Relaxed structures from a DFT study of an O vacancy holding one H in amorphous In-Ga oxide (In:Ga = 2:1)

They can include metastable forms and reference structures, such as a clean host or a free molecule. Learned potentials proposed many of the starting structures, and made any amorphous part.

A periodic cell (Ga24HIn48O107, charge +1), relaxed in HSE06:
180
Lattice="13.2815 0 0 0 13.2815 0 0 0 13.2815" pbc="T T T"
O 3.233 0.599 0.119
O 12.721 9.187 0.143
Ga 7.078 11.996 0.138
In 8.574 1.497 0.22
Ga 1.698 1.669 0.25
O 8.243 4.869 0.161
O 10.103 8.285 0.249
In 0.206 11.117 0.225
O 5.421 3.853 0.311
In 3.662 11.961 0.328
O 8.804 12.689 0.328
In 11.992 0.739 0.405
In 9.888 6.159 0.351
In 4.879 1.824 0.481
Ga 12.66 4.163 0.647
In 3.363 4.848 0.606
O 7.048 7.623 0.613
In 3.365 8.612 0.607
O 0.002 2.39 0.73
O 4.456 6.651 0.742
O 2.213 10.642 0.899
O 10.431 1.752 1.225
O 2.829 2.886 1.214
O 5.512 12.063 1.152
Ga 6.966 4.255 1.322
O 12.477 6.827 1.534
In 8.502 8.763 1.573
O 11.67 12.307 1.572
O 7.697 10.712 1.677
O 7.645 2.569 1.767
O 4.822 9.197 1.907
In 11.803 8.769 1.966
In 9.562 11.805 2.14
O 11.872 4.248 2.349
O 2.137 8.132 2.313
In 5.674 7.299 2.411
O 5.056 1.395 2.505
O 2.551 5.126 2.478
O 9.807 6.511 2.462
O 13.212 10.442 2.494
O 6.695 5.42 2.71
O 10.077 9.721 2.703
In 5.797 10.78 2.783
In 1.968 10.116 2.944
In 10.866 2.593 3.008
Ga 2.682 3.301 3.137
O 8.784 0.128 3.233
In 6.986 1.136 3.16
Ga 12.401 11.93 3.301
O 2.328 1.341 3.421
In 11.719 6.06 3.354
Ga 2.584 6.714 3.381
O 7.356 8.156 3.393
O 3.595 11.414 3.583
In 3.981 0.154 3.754
In 8.332 6.21 3.903
O 4.327 6.915 3.983
O 11.976 8.052 4.04
O 6.152 12.618 3.999
O 12.313 1.554 4.076
O 10.769 11.741 4.155
O 1.176 3.404 4.252
O 4.145 3.724 4.303
O 0.52 12.55 4.31
Ga 0.846 1.408 4.474
O 1.331 6.518 4.73
O 5.833 10.095 4.772
O 9.988 2.247 4.879
O 6.789 2.279 4.883
In 10.619 9.554 4.889
O 1.893 9.748 4.979
In 9.678 0.047 5.072
In 8.302 3.599 5.232
Ga 7.379 8.936 5.156
Ga 0.84 4.808 5.334
O 12.266 5.224 5.281
In 5.019 5.473 5.29
O 9.054 7.836 5.34
Ga 5.028 2.527 5.379
O 8.228 10.619 5.503
Ga 6.722 11.787 5.53
O 7.075 5.587 5.634
In 0.336 8.239 5.563
O 12.667 10.115 5.635
In 3.779 10.648 5.63
O 4.353 0.881 5.685
Ga 0.782 11.254 5.66
Ga 11.843 1.906 5.906
H 9.802 5.041 6.034
O 0.425 1.482 6.304
O 11.052 0.386 6.544
O 8.155 12.876 6.539
O 2.217 11.947 6.587
O 3.743 6.044 6.829
O 6.792 8.3 6.823
O 5.024 3.646 6.853
Ga 11.702 5.792 6.944
O 11.994 7.614 6.918
O 10.345 10.056 6.926
O 5.372 11.716 6.853
O 9.892 5.297 6.977
O 4.101 9.176 6.956
O 1.263 4.408 7.071
In 8.237 6.832 7.146
O 11.646 3.253 7.235
Ga 8.908 11.118 7.307
O 8.354 2.941 7.397
Ga 3.226 7.685 7.445
O 1.416 7.919 7.416
In 4.702 0.247 7.71
In 1.275 0.2 7.763
In 3.225 4.316 7.916
Ga 11.002 8.78 8.01
In 5.837 9.724 8.01
O 2.966 1.324 8.138
Ga 9.996 3.388 8.129
O 13.092 11.97 8.129
In 8.319 0.758 8.347
In 6.513 3.641 8.402
O 6.262 1.441 8.488
In 0.092 3.363 8.532
O 7.671 10.573 8.54
In 11.485 13.249 8.506
O 7.3 5.658 8.626
O 9.619 7.695 8.576
O 12.333 5.587 8.663
O 9.734 12.168 8.72
O 10.184 1.635 8.993
In 0.179 7.33 8.971
O 4.002 7.568 9.15
O 13.172 1.242 9.194
O 12.335 9.104 9.271
O 2.045 3.46 9.448
O 4.761 4.572 9.384
In 5.704 6.546 9.56
O 4.899 10.425 9.652
In 0.323 10.803 9.739
O 9.955 4.169 9.806
O 4.385 13.117 9.89
O 2.187 10.016 9.998
In 2.975 1.511 10.224
O 1.515 6.474 10.248
O 6.683 8.37 10.239
O 7.851 0.038 10.256
In 8.444 11.362 10.34
Ga 3.431 11.482 10.278
O 1.692 12.732 10.271
In 8.668 7.963 10.391
O 6.777 3.279 10.551
O 12.652 3.772 10.565
In 11.348 5.515 10.708
In 2.821 8.114 10.723
In 6.169 1.071 10.75
In 10.925 2.439 10.848
O 9.636 9.728 10.863
Ga 0.376 0.556 11.114
In 1.445 4.5 11.162
Ga 5.039 4.082 11.257
O 12.236 7.294 11.344
Ga 5.604 9.861 11.255
O 4.528 2.245 11.413
In 8.287 4.423 11.387
O 9.377 6.296 11.383
O 6.124 5.736 11.493
O 12.593 10.994 11.529
O 11.86 0.758 11.582
O 1.495 1.998 11.66
In 11.396 9.214 11.78
O 9.205 2.569 11.91
O 3.397 4.796 11.856
O 7.018 10.894 11.902
O 4.077 10.966 11.935
O 4.689 8.392 12.02
O 1.965 8.037 12.564
Ga 5.791 7.033 12.735
O 11.305 4.828 12.819
O 6.548 0.735 12.852
O 0.844 5.061 13.128
In 0.223 7.115 13.053
O 0.608 13.164 13.121

A periodic cell (Ga24HIn48O107, charge +1), relaxed in r2SCAN:
180
Lattice="13.2815 0 0 0 13.2815 0 0 0 13.2815" pbc="T T T"
O 5.485 3.814 0.139
O 8.294 4.945 0.141
O 12.77 9.171 0.13
Ga 7.075 11.959 0.145
O 3.216 0.583 0.231
In 8.586 1.421 0.154
O 10.114 8.371 0.178
In 0.202 11.121 0.223
Ga 1.715 1.685 0.278
In 9.986 6.215 0.289
O 8.825 12.616 0.303
In 12.013 0.724 0.4
In 3.663 11.939 0.362
In 4.88 1.815 0.481
Ga 12.641 4.139 0.648
In 3.148 4.943 0.575
In 3.344 8.622 0.624
O 7.002 7.568 0.715
O 0.023 2.384 0.779
O 4.426 6.633 0.787
O 2.21 10.602 0.907
Ga 7.018 4.168 1.136
O 10.44 1.761 1.156
O 2.877 2.932 1.206
O 5.522 12.069 1.178
O 12.36 6.791 1.463
In 8.539 8.692 1.613
O 11.697 12.291 1.574
O 7.7 2.552 1.702
O 7.701 10.664 1.702
In 11.83 8.786 1.964
O 4.783 9.225 1.953
In 9.574 11.782 2.147
O 11.793 4.25 2.314
O 9.741 6.696 2.36
O 2.124 8.127 2.356
O 5.119 1.466 2.528
O 2.52 5.148 2.524
In 5.632 7.343 2.452
O 13.225 10.441 2.517
O 6.471 5.197 2.63
O 10.09 9.717 2.718
In 5.82 10.794 2.812
In 10.819 2.558 2.978
In 1.987 10.131 2.984
Ga 2.747 3.323 3.15
H 5.81 4.639 3.097
O 8.884 0.209 3.191
In 7.061 1.195 3.187
In 11.663 6.052 3.342
Ga 12.42 11.938 3.327
O 2.367 1.361 3.405
Ga 2.592 6.726 3.439
O 7.345 8.039 3.469
O 3.636 11.433 3.594
In 4.037 0.18 3.747
O 12.325 1.566 4.048
In 8.501 6.247 3.992
O 4.347 6.906 4.048
O 11.988 8.038 4.016
O 6.231 12.641 4.002
O 4.318 3.803 4.198
O 10.774 11.75 4.162
O 1.248 3.409 4.286
O 0.548 12.557 4.335
Ga 0.87 1.419 4.462
O 1.353 6.523 4.79
O 5.865 10.075 4.791
O 10.005 2.326 4.901
O 6.932 2.436 4.856
In 10.617 9.571 4.904
O 1.912 9.76 5.024
In 9.68 0.069 5.08
O 12.252 5.19 5.236
Ga 7.393 8.907 5.208
Ga 5.157 2.592 5.334
In 8.482 3.746 5.43
Ga 0.821 4.811 5.351
O 9.12 7.869 5.376
In 5.035 5.544 5.463
O 8.257 10.601 5.513
O 7.121 5.545 5.627
In 0.311 8.229 5.563
O 12.669 10.12 5.618
Ga 6.749 11.786 5.552
O 4.456 0.953 5.653
In 3.808 10.651 5.662
Ga 0.788 11.266 5.719
Ga 11.857 1.938 5.885
O 0.442 1.508 6.293
O 11.081 0.4 6.521
O 8.157 12.885 6.537
O 2.26 11.973 6.607
O 5.043 3.684 6.837
O 6.823 8.196 6.847
O 5.38 11.714 6.847
Ga 11.505 5.712 6.861
O 3.705 6.051 6.93
O 11.939 7.551 6.88
O 9.757 5.112 6.952
O 4.154 9.136 6.951
O 10.378 10.083 6.956
O 1.265 4.427 7.086
O 11.653 3.256 7.218
In 8.31 6.727 7.188
Ga 8.927 11.132 7.318
O 1.394 7.996 7.43
O 8.329 2.877 7.461
Ga 3.191 7.716 7.484
In 4.709 0.247 7.683
In 1.299 0.233 7.763
In 3.214 4.245 7.937
Ga 10.994 8.752 7.994
O 3.004 1.39 8.095
Ga 9.98 3.483 8.113
In 5.874 9.619 8.081
O 13.11 11.966 8.058
In 8.351 0.784 8.369
O 6.254 1.421 8.514
In 0.062 3.38 8.513
In 6.492 3.601 8.455
O 7.674 10.585 8.537
In 11.505 13.276 8.498
O 12.253 5.545 8.594
O 9.646 7.648 8.598
O 7.292 5.612 8.686
O 9.736 12.207 8.715
In 0.132 7.266 8.901
O 10.228 1.677 8.986
O 13.198 1.237 9.2
O 3.994 7.604 9.177
O 12.33 9.08 9.245
O 4.738 4.521 9.43
O 2.018 3.414 9.454
In 5.658 6.503 9.572
O 4.878 10.449 9.645
In 0.298 10.781 9.691
O 9.922 4.182 9.834
O 4.374 13.117 9.878
O 2.163 10.004 10.03
O 6.636 8.397 10.134
In 2.969 1.515 10.21
O 1.474 6.435 10.212
O 1.706 12.742 10.242
O 7.89 0.072 10.303
Ga 3.402 11.489 10.274
In 8.63 7.992 10.373
In 8.443 11.385 10.351
O 6.758 3.251 10.603
O 12.656 3.784 10.557
In 11.333 5.539 10.639
In 2.771 8.082 10.732
In 6.143 1.036 10.756
O 9.639 9.749 10.796
In 10.919 2.458 10.859
Ga 0.382 0.553 11.114
In 1.424 4.466 11.154
O 12.223 7.302 11.322
Ga 5.565 9.868 11.253
Ga 5.059 4.047 11.365
In 8.28 4.46 11.352
O 9.383 6.344 11.378
O 4.495 2.201 11.456
O 6.146 5.756 11.512
O 12.584 11.007 11.507
O 11.86 0.757 11.574
O 1.495 2.007 11.689
O 3.387 4.822 11.838
In 11.38 9.232 11.772
O 9.181 2.587 11.901
O 7.004 10.862 11.905
O 4.054 10.97 11.94
O 4.696 8.39 12.051
O 1.999 7.887 12.597
O 11.34 4.811 12.764
Ga 5.766 7.011 12.781
O 6.547 0.676 12.858
In 0.183 7.092 13.025
O 0.628 13.155 13.097
O 0.874 5.036 13.17

A periodic cell (Ga24HIn48O107, charge +1), relaxed in HSE06:
180
Lattice="13.2815 0 0 0 13.2815 0 0 0 13.2815" pbc="T T T"
O 5.481 3.777 0.123
O 8.278 4.913 0.126
Ga 7.07 11.967 0.126
In 8.606 1.418 0.169
O 10.061 8.343 0.159
O 12.725 9.192 0.154
In 0.209 11.114 0.212
O 3.217 0.588 0.25
Ga 1.721 1.699 0.27
In 9.925 6.215 0.275
In 3.662 11.945 0.331
O 8.812 12.623 0.324
In 12.019 0.73 0.409
In 4.895 1.791 0.475
Ga 12.651 4.158 0.642
In 3.142 4.932 0.579
In 3.351 8.608 0.633
O 7.005 7.552 0.72
O 0.02 2.395 0.754
O 4.416 6.627 0.785
O 2.221 10.613 0.898
Ga 7.002 4.146 1.129
O 10.448 1.734 1.21
O 2.867 2.935 1.221
O 5.515 12.034 1.151
O 12.473 6.841 1.534
In 8.539 8.69 1.621
O 11.688 12.298 1.578
O 7.676 2.525 1.684
O 7.708 10.652 1.707
O 4.8 9.209 1.947
In 11.865 8.797 2.006
In 9.567 11.778 2.151
O 11.823 4.265 2.316
O 9.775 6.684 2.352
O 2.157 8.144 2.367
O 5.127 1.432 2.512
O 2.529 5.151 2.524
In 5.643 7.33 2.451
O 13.246 10.453 2.518
O 6.442 5.175 2.602
O 10.108 9.716 2.705
In 5.819 10.79 2.798
In 10.865 2.586 2.993
In 2.006 10.142 2.969
H 5.786 4.629 3.079
O 8.845 0.162 3.215
In 7.058 1.192 3.196
Ga 2.759 3.332 3.164
In 11.685 6.065 3.336
Ga 12.417 11.939 3.313
Ga 2.598 6.729 3.438
O 2.388 1.377 3.45
O 7.36 8.015 3.464
O 3.633 11.443 3.609
In 4.046 0.184 3.757
In 8.544 6.243 4.004
O 4.356 6.887 4.036
O 11.981 8.047 4.045
O 6.217 12.634 3.995
O 12.355 1.616 4.073
O 4.336 3.805 4.201
O 10.778 11.747 4.16
O 1.28 3.428 4.32
O 0.534 12.567 4.32
Ga 0.891 1.448 4.492
O 6.935 2.446 4.845
O 1.356 6.538 4.787
O 5.867 10.072 4.773
O 10.005 2.313 4.879
In 10.627 9.575 4.906
O 1.918 9.766 5.001
In 9.687 0.072 5.074
O 12.261 5.21 5.237
Ga 7.398 8.904 5.199
Ga 5.169 2.601 5.343
In 8.488 3.76 5.395
Ga 0.827 4.833 5.367
O 9.119 7.877 5.372
In 5.037 5.545 5.461
O 8.243 10.603 5.519
Ga 6.743 11.781 5.537
O 7.1 5.559 5.638
In 0.317 8.237 5.57
O 12.683 10.121 5.631
O 4.479 0.959 5.654
In 3.804 10.649 5.662
Ga 0.802 11.266 5.668
Ga 11.866 1.935 5.899
O 0.445 1.493 6.314
O 11.082 0.4 6.513
O 8.166 12.886 6.527
O 2.234 11.961 6.607
O 5.026 3.682 6.848
O 6.83 8.219 6.845
O 5.371 11.723 6.831
Ga 11.503 5.712 6.864
O 3.71 6.054 6.923
O 11.951 7.544 6.885
O 10.372 10.072 6.946
O 9.76 5.127 6.973
O 4.152 9.143 6.957
O 1.264 4.438 7.102
O 11.654 3.255 7.226
In 8.288 6.725 7.18
Ga 8.926 11.131 7.308
O 8.325 2.894 7.447
O 1.407 7.976 7.42
Ga 3.205 7.715 7.493
In 4.709 0.258 7.677
In 1.282 0.209 7.782
In 3.215 4.27 7.947
Ga 10.991 8.741 7.984
O 2.984 1.351 8.105
Ga 9.971 3.495 8.105
In 5.878 9.642 8.059
O 13.09 11.979 8.133
In 8.339 0.789 8.345
In 6.489 3.613 8.448
O 6.254 1.432 8.501
In 0.064 3.378 8.52
O 7.668 10.593 8.525
In 11.489 13.277 8.488
O 12.245 5.553 8.605
O 9.617 7.668 8.58
O 7.259 5.624 8.669
O 9.733 12.2 8.705
In 0.138 7.254 8.871
O 10.211 1.669 8.97
O 13.177 1.25 9.203
O 3.965 7.567 9.2
O 12.341 9.05 9.222
O 4.738 4.522 9.433
O 2.018 3.425 9.451
In 5.654 6.506 9.595
O 4.867 10.411 9.636
In 0.27 10.749 9.708
O 9.942 4.162 9.841
O 4.387 13.104 9.851
O 2.151 10.019 10.029
In 2.97 1.502 10.202
O 1.438 6.467 10.242
O 6.645 8.381 10.16
O 7.874 0.059 10.263
In 8.437 11.379 10.328
Ga 3.41 11.489 10.254
O 1.719 12.769 10.252
In 8.635 7.982 10.366
O 6.77 3.257 10.591
O 12.655 3.792 10.564
In 6.148 1.031 10.738
In 11.338 5.536 10.659
In 2.754 8.106 10.738
In 10.928 2.434 10.825
O 9.625 9.743 10.801
Ga 0.386 0.562 11.115
In 1.426 4.485 11.144
Ga 5.569 9.864 11.247
O 4.507 2.184 11.422
Ga 5.055 4.037 11.363
In 8.301 4.42 11.351
O 9.36 6.317 11.354
O 12.177 7.311 11.365
O 6.11 5.755 11.522
O 12.575 10.972 11.516
O 11.871 0.77 11.59
O 1.508 1.999 11.685
In 11.338 9.228 11.816
O 9.225 2.57 11.92
O 3.373 4.785 11.854
O 7.004 10.874 11.886
O 4.064 10.99 11.916
O 4.691 8.401 12.062
O 1.977 7.939 12.602
O 6.552 0.668 12.837
O 11.341 4.865 12.795
Ga 5.757 7.017 12.786
In 0.172 7.112 13.028
O 0.616 13.147 13.104
O 0.869 5.058 13.154

A periodic cell (Ga24HIn48O107, charge +1), relaxed in r2SCAN:
180
Lattice="13.2815 0 0 0 13.2815 0 0 0 13.2815" pbc="T T T"
O 12.493 9.245 0.008
O 3.261 0.632 0.111
Ga 7.006 12.091 0.132
In 8.598 1.533 0.222
Ga 1.749 1.703 0.238
O 8.24 4.855 0.184
O 5.404 3.917 0.264
In 0.108 11.102 0.269
In 3.577 11.972 0.343
O 8.775 12.722 0.275
In 12.024 0.777 0.506
In 4.904 1.861 0.516
O 0.062 2.428 0.623
Ga 12.765 4.194 0.634
In 3.268 4.917 0.598
In 9.91 6.024 0.55
O 6.967 7.612 0.593
O 9.984 8.079 0.645
In 3.273 8.682 0.638
O 4.368 6.707 0.73
O 2.145 10.646 0.954
O 10.447 1.875 1.199
O 2.854 2.935 1.19
O 5.433 12.144 1.17
Ga 6.928 4.286 1.317
O 11.588 12.193 1.361
O 12.424 6.885 1.517
In 8.326 8.898 1.506
O 7.557 2.583 1.705
O 7.609 10.818 1.651
O 4.836 9.241 1.84
In 11.669 8.825 1.93
In 9.55 11.828 2.074
O 12.171 4.225 2.38
In 5.612 7.335 2.381
O 2.125 8.195 2.396
O 2.564 5.152 2.519
O 13.102 10.5 2.471
O 5.074 1.493 2.562
O 6.682 5.464 2.714
O 9.876 5.787 2.739
O 9.965 9.803 2.761
In 5.729 10.831 2.797
In 11.093 2.577 3.008
In 1.836 10.218 3.046
O 12.498 0.9 3.143
Ga 2.671 3.287 3.12
O 8.766 0.116 3.176
In 7.028 1.222 3.199
Ga 12.407 12.197 3.207
O 2.35 1.296 3.274
In 11.884 6.044 3.385
Ga 2.6 6.746 3.415
O 7.307 8.245 3.359
O 3.605 11.403 3.597
In 4.008 0.154 3.728
In 8.293 6.404 3.834
O 4.363 6.93 4.025
O 11.941 8.089 4.007
O 6.161 12.669 4.01
Ga 0.784 1.179 4.196
O 1.127 3.328 4.16
O 10.839 11.864 4.172
O 4.107 3.716 4.322
O 0.67 12.37 4.305
O 9.678 2.398 4.55
H 12.112 2.956 4.688
O 1.328 6.473 4.727
In 10.694 9.723 4.841
O 5.84 10.108 4.785
O 6.807 2.38 4.911
In 9.67 0.184 5.005
O 1.888 9.731 5.069
Ga 7.381 8.966 5.19
Ga 0.859 4.724 5.298
O 12.324 5.252 5.301
In 5.075 5.424 5.263
O 9.026 7.814 5.31
Ga 5.029 2.516 5.369
O 7.274 5.428 5.479
O 8.232 10.64 5.508
Ga 6.734 11.82 5.535
In 8.353 3.6 5.557
In 0.312 8.177 5.568
O 4.339 0.88 5.681
In 3.793 10.644 5.666
O 12.668 10.049 5.758
Ga 0.758 11.239 5.822
O 0.439 1.363 6.017
Ga 12.025 2.154 6.008
O 10.996 0.715 6.458
O 8.189 12.926 6.517
O 2.295 11.949 6.668
O 5.106 3.682 6.817
O 3.811 6.03 6.825
O 6.827 8.196 6.821
O 9.75 5.075 6.875
Ga 11.537 5.641 6.925
O 11.961 7.507 6.932
O 10.324 10.056 6.895
O 5.414 11.712 6.876
O 1.309 4.308 7.028
O 4.162 9.149 6.968
In 8.356 6.746 7.131
O 11.681 3.403 7.341
Ga 8.927 11.168 7.289
Ga 3.247 7.669 7.434
O 1.43 7.907 7.412
O 8.345 2.848 7.538
In 1.349 0.352 7.625
In 4.705 0.233 7.706
O 13.134 12.035 7.842
In 3.257 4.257 7.884
Ga 11 8.756 7.924
O 3.04 1.489 8.088
In 5.9 9.64 8.064
Ga 9.984 3.489 8.187
In 11.537 0.074 8.379
In 8.37 0.762 8.389
O 6.259 1.417 8.523
In 6.486 3.594 8.477
O 7.727 10.579 8.543
In 0.103 3.482 8.632
O 7.297 5.611 8.577
O 9.659 7.677 8.605
O 12.289 5.566 8.67
O 9.798 12.224 8.674
O 13.198 1.339 8.921
In 0.136 7.309 8.921
O 10.242 1.693 9.026
O 4.023 7.588 9.143
O 12.337 9.204 9.195
O 4.759 4.545 9.4
O 2.063 3.523 9.492
In 5.71 6.528 9.519
In 0.456 10.917 9.483
O 4.972 10.499 9.654
O 9.947 4.207 9.876
O 2.254 10.033 9.864
O 4.344 13.151 9.873
In 2.944 1.565 10.201
O 1.53 6.513 10.199
O 6.688 8.397 10.163
Ga 3.457 11.495 10.24
O 1.671 12.74 10.176
O 7.872 0.043 10.292
In 8.676 7.97 10.423
In 8.455 11.371 10.368
O 6.782 3.272 10.613
O 12.683 3.827 10.664
In 11.328 5.557 10.74
In 2.811 8.146 10.707
In 6.143 1.067 10.757
In 10.996 2.429 10.894
O 9.651 9.745 10.949
In 1.474 4.602 11.169
O 12.293 7.351 11.208
Ga 0.438 0.327 11.316
Ga 5.056 4.093 11.319
Ga 5.582 9.895 11.278
O 4.503 2.268 11.429
In 8.304 4.453 11.401
In 11.632 9.385 11.355
O 12.81 11.145 11.358
O 6.148 5.764 11.476
O 9.396 6.339 11.453
O 11.93 0.731 11.609
O 1.478 1.903 11.64
O 3.426 4.898 11.84
O 9.238 2.589 11.903
O 7.002 10.902 11.935
O 4.023 10.98 11.933
O 4.648 8.416 11.987
O 1.873 8.168 12.539
Ga 5.708 7.041 12.709
O 6.527 0.741 12.845
O 11.381 4.889 12.862
In 0.14 7.196 13.026
O 0.928 5.167 13.155
O 0.661 13.118 13.203

A periodic cell (Ga24HIn48O107, charge +1), relaxed in HSE06:
180
Lattice="13.2815 0 0 0 13.2815 0 0 0 13.2815" pbc="T T T"
O 12.474 9.252 0.02
Ga 7.007 12.084 0.115
O 3.253 0.628 0.159
In 8.607 1.535 0.225
Ga 1.755 1.724 0.244
O 8.228 4.839 0.171
O 5.396 3.88 0.271
In 0.11 11.093 0.274
In 3.586 11.967 0.308
O 8.758 12.736 0.295
In 12.023 0.787 0.504
In 4.913 1.833 0.515
O 0.058 2.435 0.615
Ga 12.762 4.203 0.638
In 3.299 4.9 0.604
In 9.878 6.011 0.561
O 6.966 7.635 0.589
In 3.288 8.661 0.628
O 4.383 6.694 0.724
O 9.974 8.051 0.703
O 2.162 10.642 0.923
O 5.434 12.111 1.143
O 10.446 1.856 1.221
O 2.849 2.939 1.206
Ga 6.922 4.265 1.309
O 11.578 12.217 1.377
In 8.327 8.896 1.53
O 12.477 6.921 1.563
O 7.552 2.563 1.699
O 7.618 10.809 1.65
O 4.83 9.23 1.848
In 11.668 8.83 1.938
In 9.544 11.842 2.072
O 12.155 4.239 2.38
In 5.619 7.332 2.372
O 2.153 8.193 2.384
O 5.09 1.456 2.547
O 2.586 5.155 2.513
O 13.121 10.518 2.456
O 6.693 5.467 2.681
O 9.865 5.799 2.746
O 9.992 9.84 2.769
In 5.728 10.827 2.783
In 11.102 2.586 3.01
In 1.858 10.207 3
O 12.51 0.931 3.144
Ga 2.677 3.3 3.134
O 8.756 0.094 3.206
In 7.03 1.211 3.202
Ga 12.417 12.23 3.187
O 2.372 1.323 3.317
In 11.862 6.059 3.385
Ga 2.609 6.746 3.41
O 7.312 8.233 3.355
O 3.603 11.414 3.59
In 4.012 0.158 3.732
In 8.271 6.381 3.837
O 4.377 6.905 4.011
O 11.934 8.113 4.023
O 6.158 12.656 4
Ga 0.789 1.207 4.195
O 1.134 3.354 4.17
O 10.875 11.899 4.192
O 4.13 3.712 4.32
O 0.678 12.39 4.271
O 9.675 2.411 4.538
H 12.107 2.981 4.701
O 1.339 6.488 4.726
In 10.775 9.798 4.829
O 5.835 10.104 4.77
O 6.805 2.361 4.912
In 9.678 0.2 5.011
O 1.899 9.727 5.016
Ga 7.381 8.951 5.192
Ga 0.852 4.746 5.305
O 12.322 5.288 5.301
In 5.064 5.415 5.268
O 8.961 7.748 5.326
Ga 5.033 2.513 5.38
O 7.249 5.381 5.461
O 8.211 10.628 5.525
Ga 6.733 11.813 5.519
In 8.341 3.577 5.564
In 0.317 8.175 5.571
In 3.794 10.638 5.638
O 4.356 0.874 5.681
Ga 0.805 11.23 5.74
O 12.708 10.06 5.78
O 0.432 1.364 6.009
Ga 12.031 2.17 6.024
O 10.988 0.741 6.462
O 8.2 12.922 6.51
O 2.276 11.942 6.644
O 5.078 3.67 6.832
O 3.815 6.037 6.823
O 6.806 8.213 6.834
O 9.741 5.081 6.896
Ga 11.526 5.646 6.932
O 11.97 7.51 6.942
O 10.325 10.043 6.867
O 5.411 11.717 6.862
O 1.308 4.327 7.035
O 4.139 9.17 6.967
In 8.332 6.746 7.137
O 11.675 3.425 7.347
Ga 8.931 11.16 7.281
Ga 3.256 7.674 7.441
O 1.438 7.895 7.402
O 8.335 2.856 7.546
In 1.313 0.338 7.614
In 4.698 0.239 7.7
In 3.248 4.293 7.898
Ga 10.999 8.757 7.921
O 13.112 12.057 7.923
In 5.892 9.697 8.006
O 3.006 1.434 8.096
Ga 9.976 3.501 8.191
In 11.523 0.088 8.375
In 8.362 0.76 8.375
O 6.252 1.42 8.514
In 6.469 3.6 8.478
O 7.734 10.566 8.537
In 0.102 3.494 8.633
O 7.259 5.619 8.556
O 9.634 7.704 8.594
O 12.281 5.581 8.681
O 9.795 12.223 8.659
O 13.177 1.374 8.873
In 0.136 7.309 8.898
O 10.225 1.692 9.023
O 4.013 7.568 9.156
O 12.339 9.187 9.201
O 4.755 4.555 9.399
O 2.058 3.534 9.492
In 5.714 6.541 9.543
In 0.457 10.928 9.517
O 4.985 10.449 9.646
O 4.344 13.126 9.845
O 9.959 4.199 9.888
O 2.254 10.041 9.871
In 2.929 1.545 10.189
O 1.512 6.537 10.2
Ga 3.489 11.473 10.225
O 1.66 12.745 10.21
O 7.852 0.025 10.257
O 6.711 8.363 10.262
In 8.457 11.363 10.347
In 8.7 7.97 10.432
O 6.787 3.278 10.603
In 6.144 1.06 10.74
O 12.68 3.833 10.665
In 2.803 8.156 10.709
In 11.332 5.552 10.764
In 11.002 2.419 10.875
O 9.665 9.747 10.944
In 1.47 4.629 11.161
O 12.271 7.347 11.249
Ga 5.042 4.081 11.302
Ga 5.616 9.862 11.266
Ga 0.45 0.319 11.357
O 4.505 2.247 11.385
In 8.317 4.428 11.4
O 9.387 6.322 11.443
In 11.638 9.376 11.359
O 12.814 11.118 11.379
O 6.114 5.751 11.484
O 11.945 0.745 11.615
O 1.495 1.885 11.65
O 9.264 2.581 11.914
O 3.41 4.851 11.855
O 7.018 10.906 11.915
O 4.061 10.988 11.913
O 4.637 8.417 11.993
O 1.877 8.152 12.544
Ga 5.718 7.05 12.703
O 6.52 0.735 12.823
O 11.37 4.911 12.888
In 0.137 7.203 13.043
O 0.907 5.176 13.139
O 0.644 13.107 13.226
